Relaxed structures from a DFT study of CHCHCHC(CH)CHC adsorbed on Ru(0001) precovered with 2.0 CN per nm²

They can include metastable forms and reference structures, such as a clean host or a free molecule. Learned potentials proposed many of the starting structures, and made any amorphous part.

A slab (C9H5N2Ru64), relaxed in rev-vdW-DF2 with the first 32 atoms held:
80
Lattice="10.8425 0 0 -5.4212 9.3898 0 0 0 22.5" pbc="T T F"
Ru 0 1.565 6
Ru 2.711 1.565 6
Ru 5.421 1.565 6
Ru 8.132 1.565 6
Ru -1.355 3.912 6
Ru 1.355 3.912 6
Ru 4.066 3.912 6
Ru 6.777 3.912 6
Ru -2.711 6.26 6
Ru 0 6.26 6
Ru 2.711 6.26 6
Ru 5.421 6.26 6
Ru -4.066 8.607 6
Ru -1.355 8.607 6
Ru 1.355 8.607 6
Ru 4.066 8.607 6
Ru 1.355 0.783 8.138
Ru 4.066 0.783 8.138
Ru 6.777 0.783 8.138
Ru 9.487 0.783 8.138
Ru 0 3.13 8.138
Ru 2.711 3.13 8.138
Ru 5.421 3.13 8.138
Ru 8.132 3.13 8.138
Ru -1.355 5.477 8.138
Ru 1.355 5.477 8.138
Ru 4.066 5.477 8.138
Ru 6.777 5.477 8.138
Ru -2.711 7.825 8.138
Ru 0 7.825 8.138
Ru 2.711 7.825 8.138
Ru 5.421 7.825 8.138
Ru 5.429 6.267 10.246
Ru -1.328 8.605 10.234
Ru 2.726 1.546 10.283
Ru 0 1.551 10.264
Ru 5.422 1.56 10.27
Ru 8.145 1.57 10.251
Ru -1.351 3.909 10.289
Ru 1.363 3.922 10.256
Ru 4.072 3.909 10.291
Ru 6.787 3.914 10.272
Ru -2.722 6.274 10.284
Ru 0.021 6.267 10.252
Ru 2.693 6.257 10.292
Ru -4.064 8.603 10.279
Ru 1.372 8.597 10.252
Ru 4.079 8.6 10.26
Ru 1.309 0.765 12.321
Ru 4.067 0.793 12.345
Ru 6.773 0.799 12.341
Ru 0.01 3.077 12.327
Ru 2.742 3.1 12.339
Ru 5.402 3.099 12.311
Ru -1.411 5.472 12.345
Ru 4.06 5.467 12.344
Ru 2.691 7.836 12.312
Ru 9.511 0.745 12.378
Ru 8.112 3.148 12.355
Ru 6.771 5.471 12.395
Ru 0.044 7.898 12.431
Ru 5.391 7.869 12.381
Ru 1.4 5.46 12.534
Ru -2.766 7.826 12.483
C 0.019 6.314 13.637
C 8.34 1.448 13.805
C 1.44 3.955 13.81
C 5.396 6.378 13.807
C -1.294 8.521 13.859
H 4.496 5.782 14.234
N 7.364 2.041 14.282
N 1.22 2.854 14.319
H 4.057 0.119 14.408
C -1.119 6.124 14.466
C 6.623 6.189 14.518
C -1.935 7.34 14.477
C -3.358 7.394 14.587
H -3.82 8.318 14.952
H -1.261 5.317 15.191
H 6.739 5.377 15.249

A slab (C9H5N2Ru64), relaxed in rev-vdW-DF2 with the first 32 atoms held:
80
Lattice="10.8425 0 0 -5.4212 9.3898 0 0 0 22.5" pbc="T T F"
Ru 0 1.565 6
Ru 2.711 1.565 6
Ru 5.421 1.565 6
Ru 8.132 1.565 6
Ru -1.355 3.912 6
Ru 1.355 3.912 6
Ru 4.066 3.912 6
Ru 6.777 3.912 6
Ru -2.711 6.26 6
Ru 0 6.26 6
Ru 2.711 6.26 6
Ru 5.421 6.26 6
Ru -4.066 8.607 6
Ru -1.355 8.607 6
Ru 1.355 8.607 6
Ru 4.066 8.607 6
Ru 1.355 0.783 8.138
Ru 4.066 0.783 8.138
Ru 6.777 0.783 8.138
Ru 9.487 0.783 8.138
Ru 0 3.13 8.138
Ru 2.711 3.13 8.138
Ru 5.421 3.13 8.138
Ru 8.132 3.13 8.138
Ru -1.355 5.477 8.138
Ru 1.355 5.477 8.138
Ru 4.066 5.477 8.138
Ru 6.777 5.477 8.138
Ru -2.711 7.825 8.138
Ru 0 7.825 8.138
Ru 2.711 7.825 8.138
Ru 5.421 7.825 8.138
Ru 5.424 6.272 10.25
Ru -1.333 8.603 10.238
Ru 1.361 8.602 10.245
Ru -0.003 1.548 10.259
Ru 2.731 1.548 10.294
Ru 5.412 1.567 10.281
Ru 8.138 1.573 10.258
Ru -1.356 3.907 10.278
Ru 1.365 3.916 10.278
Ru 4.082 3.918 10.25
Ru 6.776 3.909 10.266
Ru -2.714 6.266 10.284
Ru 0.021 6.25 10.255
Ru 2.703 6.251 10.28
Ru -4.062 8.594 10.278
Ru 4.083 8.61 10.259
Ru 1.282 0.777 12.338
Ru 6.771 0.767 12.341
Ru -0.01 3.075 12.335
Ru 5.378 3.099 12.311
Ru -1.406 5.454 12.344
Ru 4.027 5.451 12.349
Ru 2.693 7.829 12.298
Ru 9.469 0.731 12.354
Ru 4.089 0.776 12.359
Ru 2.726 3.141 12.374
Ru 8.117 3.156 12.374
Ru 1.393 5.452 12.414
Ru 6.766 5.453 12.396
Ru 5.386 7.822 12.366
Ru 0.031 7.872 12.421
Ru -2.768 7.81 12.482
C 0.065 6.239 13.628
C 8.107 1.807 13.815
C 5.387 6.361 13.822
C 1.613 2.486 13.854
C -1.283 8.474 13.868
N 8.145 0.649 14.252
N 0.645 1.911 14.339
H 4.487 5.78 14.257
H 4.058 0.058 14.432
C -1.094 6.068 14.448
C 6.623 6.156 14.517
C -1.916 7.28 14.467
C -3.341 7.348 14.583
H -3.788 8.278 14.953
H -1.239 5.258 15.169
H 6.736 5.346 15.249

A slab (C9H5N2Ru64), relaxed in rev-vdW-DF2 with the first 32 atoms held:
80
Lattice="10.8425 0 0 -5.4212 9.3898 0 0 0 22.5" pbc="T T F"
Ru 0 1.565 6
Ru 2.711 1.565 6
Ru 5.421 1.565 6
Ru 8.132 1.565 6
Ru -1.355 3.912 6
Ru 1.355 3.912 6
Ru 4.066 3.912 6
Ru 6.777 3.912 6
Ru -2.711 6.26 6
Ru 0 6.26 6
Ru 2.711 6.26 6
Ru 5.421 6.26 6
Ru -4.066 8.607 6
Ru -1.355 8.607 6
Ru 1.355 8.607 6
Ru 4.066 8.607 6
Ru 1.355 0.783 8.138
Ru 4.066 0.783 8.138
Ru 6.777 0.783 8.138
Ru 9.487 0.783 8.138
Ru 0 3.13 8.138
Ru 2.711 3.13 8.138
Ru 5.421 3.13 8.138
Ru 8.132 3.13 8.138
Ru -1.355 5.477 8.138
Ru 1.355 5.477 8.138
Ru 4.066 5.477 8.138
Ru 6.777 5.477 8.138
Ru -2.711 7.825 8.138
Ru 0 7.825 8.138
Ru 2.711 7.825 8.138
Ru 5.421 7.825 8.138
Ru 4.058 3.92 10.244
Ru -1.335 8.606 10.245
Ru 5.42 1.544 10.295
Ru 0.008 1.57 10.286
Ru 2.729 1.58 10.252
Ru 8.138 1.565 10.266
Ru -1.357 3.897 10.256
Ru 1.355 3.916 10.26
Ru 6.78 3.916 10.272
Ru -2.703 6.258 10.268
Ru -0.007 6.275 10.264
Ru 2.711 6.255 10.268
Ru 5.425 6.258 10.266
Ru -4.06 8.61 10.29
Ru 1.355 8.603 10.267
Ru 4.081 8.595 10.253
Ru 1.361 0.802 12.342
Ru 6.803 0.79 12.326
Ru 9.478 0.773 12.334
Ru -1.333 5.462 12.342
Ru 1.348 5.514 12.311
Ru 6.783 5.511 12.312
Ru -2.716 7.795 12.34
Ru 0.017 3.149 12.357
Ru 2.663 3.109 12.439
Ru 5.467 3.095 12.352
Ru 8.094 3.11 12.367
Ru 4.073 5.505 12.394
Ru 0.023 7.804 12.397
Ru 2.685 7.806 12.357
Ru 5.447 7.781 12.395
Ru 4.065 0.752 12.514
C 4.067 3.982 13.631
C -1.594 3.774 13.821
C -1.287 8.494 13.819
C 4.26 8.481 13.808
C 2.848 1.697 13.928
H -2.251 7.743 14.057
N -0.605 4.362 14.273
N 3.271 9.079 14.254
H 2.048 1.157 14.498
C 4.779 3.097 14.493
C 4.161 1.78 14.594
H 5.566 3.411 15.185
C -0.899 8.839 15.188
C 4.619 0.758 15.534
H -0.696 8.034 15.902
H 5.027 1.066 16.501

A slab (C9H5N2Ru64), relaxed in rev-vdW-DF2 with the first 32 atoms held:
80
Lattice="10.8425 0 0 -5.4212 9.3898 0 0 0 22.5" pbc="T T F"
Ru 0 1.565 6
Ru 2.711 1.565 6
Ru 5.421 1.565 6
Ru 8.132 1.565 6
Ru -1.355 3.912 6
Ru 1.355 3.912 6
Ru 4.066 3.912 6
Ru 6.777 3.912 6
Ru -2.711 6.26 6
Ru 0 6.26 6
Ru 2.711 6.26 6
Ru 5.421 6.26 6
Ru -4.066 8.607 6
Ru -1.355 8.607 6
Ru 1.355 8.607 6
Ru 4.066 8.607 6
Ru 1.355 0.783 8.138
Ru 4.066 0.783 8.138
Ru 6.777 0.783 8.138
Ru 9.487 0.783 8.138
Ru 0 3.13 8.138
Ru 2.711 3.13 8.138
Ru 5.421 3.13 8.138
Ru 8.132 3.13 8.138
Ru -1.355 5.477 8.138
Ru 1.355 5.477 8.138
Ru 4.066 5.477 8.138
Ru 6.777 5.477 8.138
Ru -2.711 7.825 8.138
Ru 0 7.825 8.138
Ru 2.711 7.825 8.138
Ru 5.421 7.825 8.138
Ru -1.369 3.914 10.245
Ru 0.025 6.251 10.249
Ru -1.329 8.602 10.235
Ru 1.367 8.602 10.247
Ru 2.731 1.544 10.281
Ru -0.003 1.553 10.274
Ru 5.422 1.565 10.278
Ru 8.144 1.574 10.258
Ru 1.358 3.916 10.277
Ru 4.068 3.912 10.289
Ru 6.771 3.908 10.267
Ru -2.713 6.27 10.282
Ru 2.706 6.253 10.284
Ru 5.426 6.268 10.251
Ru -4.061 8.591 10.279
Ru 4.088 8.61 10.26
Ru 1.361 0.777 12.335
Ru 4.093 0.779 12.339
Ru 6.796 0.77 12.343
Ru -0.004 3.122 12.339
Ru 5.398 3.095 12.315
Ru -1.392 5.451 12.335
Ru 2.705 7.835 12.3
Ru 9.479 0.724 12.364
Ru 2.722 3.101 12.358
Ru 8.128 3.161 12.372
Ru 1.412 5.443 12.417
Ru 4.035 5.454 12.361
Ru 6.777 5.454 12.394
Ru 5.396 7.831 12.371
Ru 0.041 7.872 12.42
Ru -2.754 7.811 12.483
C 0.085 6.242 13.621
C 8.134 1.822 13.819
C 5.403 6.365 13.819
C 1.069 2.474 13.861
C -1.268 8.469 13.876
N 8.165 0.668 14.265
H 4.5 5.784 14.256
H 4.057 0.043 14.444
N 1.987 1.865 14.386
C -1.074 6.058 14.438
C 6.637 6.154 14.516
C -1.896 7.268 14.466
C -3.321 7.341 14.584
H -3.756 8.275 14.955
H -1.215 5.242 15.154
H 6.745 5.341 15.245
